Relaxed structures from a DFT study of these cases:
- the reaction CoCl2(NH3)* + NH3(g) → CoCl2(NH3)2* at the added Co atom (originally bonded to 3 Co) on Co(0001) with an adatom
- the reaction CoCl2(NH3)2* → CoCl2(NH3)2(g) at the added Co atom (originally bonded to 3 Co) on Co(0001) with an adatom
- the reaction Co* + 2 HCl(g) + 2 NH3(g) → CoCl2(NH3)2(g) + H2(g) at the added Co atom (originally bonded to 3 Co) on Co(0001) with an adatom
- the etch reaction Co(s) + 2 HCl(g) + 2 NH3(g) → CoCl2(NH3)2(g) + H2(g) of bulk Co (P63/mmc)
- the added Co atom (originally bonded to 3 Co) carrying 2 Cl and 1 NH3 on Co(0001) with an adatom
- the added Co atom (originally bonded to 3 Co) carrying 2 Cl and 2 NH3 on Co(0001) with an adatom

They can include metastable forms and reference structures, such as a clean host or a free molecule. Learned potentials proposed many of the starting structures, and made any amorphous part.

A slab (Cl2Co76H6N2, net moment 133.3 μB), relaxed in r2SCAN+rVV10 with the first 25 atoms held:
86
Lattice="12.3167 0 0 6.1583 10.6666 0 0 0 25" pbc="T T F"
Co 0 0 6
Co 2.463 0 6
Co 4.927 0 6
Co 7.39 0 6
Co 9.853 0 6
Co 1.232 2.133 6
Co 3.695 2.133 6
Co 6.158 2.133 6
Co 8.622 2.133 6
Co 11.085 2.133 6
Co 2.463 4.267 6
Co 4.927 4.267 6
Co 7.39 4.267 6
Co 9.853 4.267 6
Co 12.317 4.267 6
Co 3.695 6.4 6
Co 6.158 6.4 6
Co 8.622 6.4 6
Co 11.085 6.4 6
Co 13.548 6.4 6
Co 4.927 8.533 6
Co 7.39 8.533 6
Co 9.853 8.533 6
Co 12.317 8.533 6
Co 14.78 8.533 6
Co 2.464 1.447 7.94
Co 4.935 1.438 7.936
Co 9.859 1.436 7.922
Co 3.699 3.561 7.938
Co 6.133 3.557 7.937
Co 8.63 3.562 7.908
Co 7.401 5.704 7.937
Co 12.336 5.7 7.941
Co 6.142 7.844 7.942
Co 13.561 7.81 7.942
Co 16.006 7.825 7.931
Co 7.409 9.96 7.907
Co 9.85 9.95 7.93
Co 7.386 1.414 7.957
Co 12.33 1.421 7.992
Co 11.09 3.551 7.983
Co 13.569 3.568 7.97
Co 4.934 5.72 7.956
Co 9.856 5.685 7.979
Co 14.779 5.712 7.953
Co 8.631 7.826 8.002
Co 11.105 7.83 7.95
Co 12.331 9.968 7.954
Co 14.773 9.977 7.959
Co 17.25 9.97 7.953
Co 4.932 0.018 9.885
Co 3.706 2.115 9.901
Co 8.623 2.103 9.896
Co 9.797 4.239 9.928
Co 2.51 4.283 9.911
Co 4.931 4.271 9.913
Co 7.386 4.256 9.875
Co 6.161 6.383 9.903
Co 15.982 6.38 9.945
Co 7.342 8.525 9.884
Co 14.77 8.52 9.925
Co 17.198 8.497 9.916
Co 12.377 8.557 9.909
Co 6.148 10.615 9.89
Co 15.993 10.65 9.915
Co 8.614 10.655 9.869
Co 7.393 0.006 9.987
Co 1.252 2.124 10.003
Co 6.186 2.128 9.952
Co 11.069 2.097 10.019
Co 12.332 4.266 10.004
Co 8.617 6.399 10.05
Co 11.105 6.415 9.958
Co 13.536 6.385 9.985
Co 9.883 8.553 9.995
Co 11.087 5.044 11.868
Cl 12.363 2.695 11.972
Cl 9.723 7.283 11.996
H 9.487 3.177 12.774
H 8.691 4.593 12.842
N 9.586 4.153 13.044
H 12.702 6.699 12.977
N 12.41 5.789 13.327
H 13.246 5.211 13.354
H 9.724 4.182 14.051
H 12.091 5.922 14.282

A slab (Cl2Co76H6N2, net moment 133 μB), relaxed in r2SCAN+rVV10 with the first 25 atoms held:
86
Lattice="12.3167 0 0 6.1583 10.6666 0 0 0 25" pbc="T T F"
Co 0 0 6
Co 2.463 0 6
Co 4.927 0 6
Co 7.39 0 6
Co 9.853 0 6
Co 1.232 2.133 6
Co 3.695 2.133 6
Co 6.158 2.133 6
Co 8.622 2.133 6
Co 11.085 2.133 6
Co 2.463 4.267 6
Co 4.927 4.267 6
Co 7.39 4.267 6
Co 9.853 4.267 6
Co 12.317 4.267 6
Co 3.695 6.4 6
Co 6.158 6.4 6
Co 8.622 6.4 6
Co 11.085 6.4 6
Co 13.548 6.4 6
Co 4.927 8.533 6
Co 7.39 8.533 6
Co 9.853 8.533 6
Co 12.317 8.533 6
Co 14.78 8.533 6
Co 2.471 1.42 7.939
Co 7.38 1.421 7.938
Co 9.856 1.433 7.925
Co 12.311 1.414 7.946
Co 8.622 3.577 7.938
Co 11.078 3.577 7.943
Co 4.937 5.683 7.942
Co 14.76 5.689 7.943
Co 6.173 7.806 7.947
Co 8.609 7.815 7.944
Co 11.082 7.827 7.942
Co 16.004 7.837 7.933
Co 14.776 9.988 7.946
Co 17.244 9.985 7.946
Co 4.913 1.411 7.951
Co 3.685 3.565 7.951
Co 6.156 3.565 7.962
Co 13.546 3.566 7.963
Co 7.386 5.683 7.97
Co 9.85 5.681 7.981
Co 12.318 5.686 7.967
Co 13.521 7.807 7.951
Co 7.385 9.968 7.959
Co 9.862 9.974 7.953
Co 12.301 9.974 7.965
Co 1.236 2.109 9.893
Co 3.708 2.103 9.937
Co 6.157 2.115 9.901
Co 8.636 2.108 9.882
Co 11.079 2.113 9.898
Co 2.492 4.24 9.902
Co 4.898 4.237 9.899
Co 3.696 6.386 9.864
Co 4.936 8.545 9.879
Co 9.857 8.542 9.916
Co 14.77 8.549 9.884
Co 7.395 8.578 9.901
Co 12.318 8.58 9.909
Co 8.646 10.654 9.936
Co 16.018 10.663 9.92
Co 7.391 4.212 10.004
Co 9.854 4.226 9.957
Co 12.32 4.21 10.003
Co 6.123 6.419 9.979
Co 8.63 6.436 9.979
Co 11.085 6.436 9.973
Co 13.59 6.417 9.984
Co 6.154 10.661 9.953
Co 11.081 10.66 9.993
Co 13.547 10.658 9.951
Cl 7.225 5.669 11.942
Cl 12.481 5.664 11.947
Co 9.865 5.809 11.902
H 9.034 3.502 12.845
H 10.039 8.181 12.791
H 10.661 3.491 12.854
N 9.85 4.063 13.079
N 9.867 7.34 13.343
H 8.976 7.477 13.81
H 10.597 7.298 14.047
H 9.845 4.211 14.084

A slab (Cl2Co76H6N2, net moment 133.7 μB), relaxed in r2SCAN+rVV10 with the first 25 atoms held:
86
Lattice="12.3167 0 0 6.1583 10.6666 0 0 0 25" pbc="T T F"
Co 0 0 6
Co 2.463 0 6
Co 4.927 0 6
Co 7.39 0 6
Co 9.853 0 6
Co 1.232 2.133 6
Co 3.695 2.133 6
Co 6.158 2.133 6
Co 8.622 2.133 6
Co 11.085 2.133 6
Co 2.463 4.267 6
Co 4.927 4.267 6
Co 7.39 4.267 6
Co 9.853 4.267 6
Co 12.317 4.267 6
Co 3.695 6.4 6
Co 6.158 6.4 6
Co 8.622 6.4 6
Co 11.085 6.4 6
Co 13.548 6.4 6
Co 4.927 8.533 6
Co 7.39 8.533 6
Co 9.853 8.533 6
Co 12.317 8.533 6
Co 14.78 8.533 6
Co 3.686 3.523 7.94
Co 4.917 5.679 7.943
Co 7.391 5.683 7.915
Co 12.296 5.687 7.935
Co 14.779 5.683 7.941
Co 8.606 7.841 7.947
Co 13.517 7.831 7.948
Co 7.391 9.941 7.949
Co 14.765 9.941 7.928
Co 17.25 9.946 7.926
Co 9.853 9.959 7.947
Co 2.473 1.426 7.957
Co 4.914 1.429 7.961
Co 7.394 1.415 7.959
Co 12.308 1.431 7.958
Co 9.844 1.454 7.967
Co 6.147 3.542 7.957
Co 13.546 3.539 7.951
Co 8.616 3.56 7.993
Co 11.067 3.561 7.966
Co 9.844 5.667 7.979
Co 6.173 7.834 7.953
Co 11.079 7.834 7.953
Co 16.001 7.831 7.961
Co 12.309 9.935 7.95
Co 1.288 2.092 9.898
Co 6.123 2.105 9.897
Co 2.494 4.26 9.889
Co 4.904 4.267 9.891
Co 6.15 6.427 9.883
Co 8.601 6.448 9.92
Co 13.558 6.427 9.889
Co 16.014 6.425 9.923
Co 11.089 6.455 9.939
Co 9.852 8.524 9.95
Co 14.77 8.526 9.939
Co 6.171 10.646 9.896
Co 8.622 10.643 9.938
Co 11.091 10.643 9.934
Co 13.541 10.649 9.902
Co 16.013 10.652 9.866
Co 3.701 2.124 9.972
Co 8.587 2.099 10.015
Co 11.116 2.079 9.994
Co 7.336 4.312 9.974
Co 9.877 4.277 10.028
Co 12.407 4.305 9.96
Co 4.942 8.523 9.951
Co 7.384 8.532 9.985
Co 12.325 8.531 9.979
Cl 11.437 3.492 11.912
Co 9.756 5.775 11.923
Cl 8.153 3.435 11.965
H 12.195 6.25 12.747
H 7.324 6.175 12.777
H 8.111 7.594 12.845
H 11.361 7.638 12.829
N 8.197 6.606 13.075
N 11.308 6.646 13.053
H 8.254 6.519 14.087
H 11.263 6.55 14.064
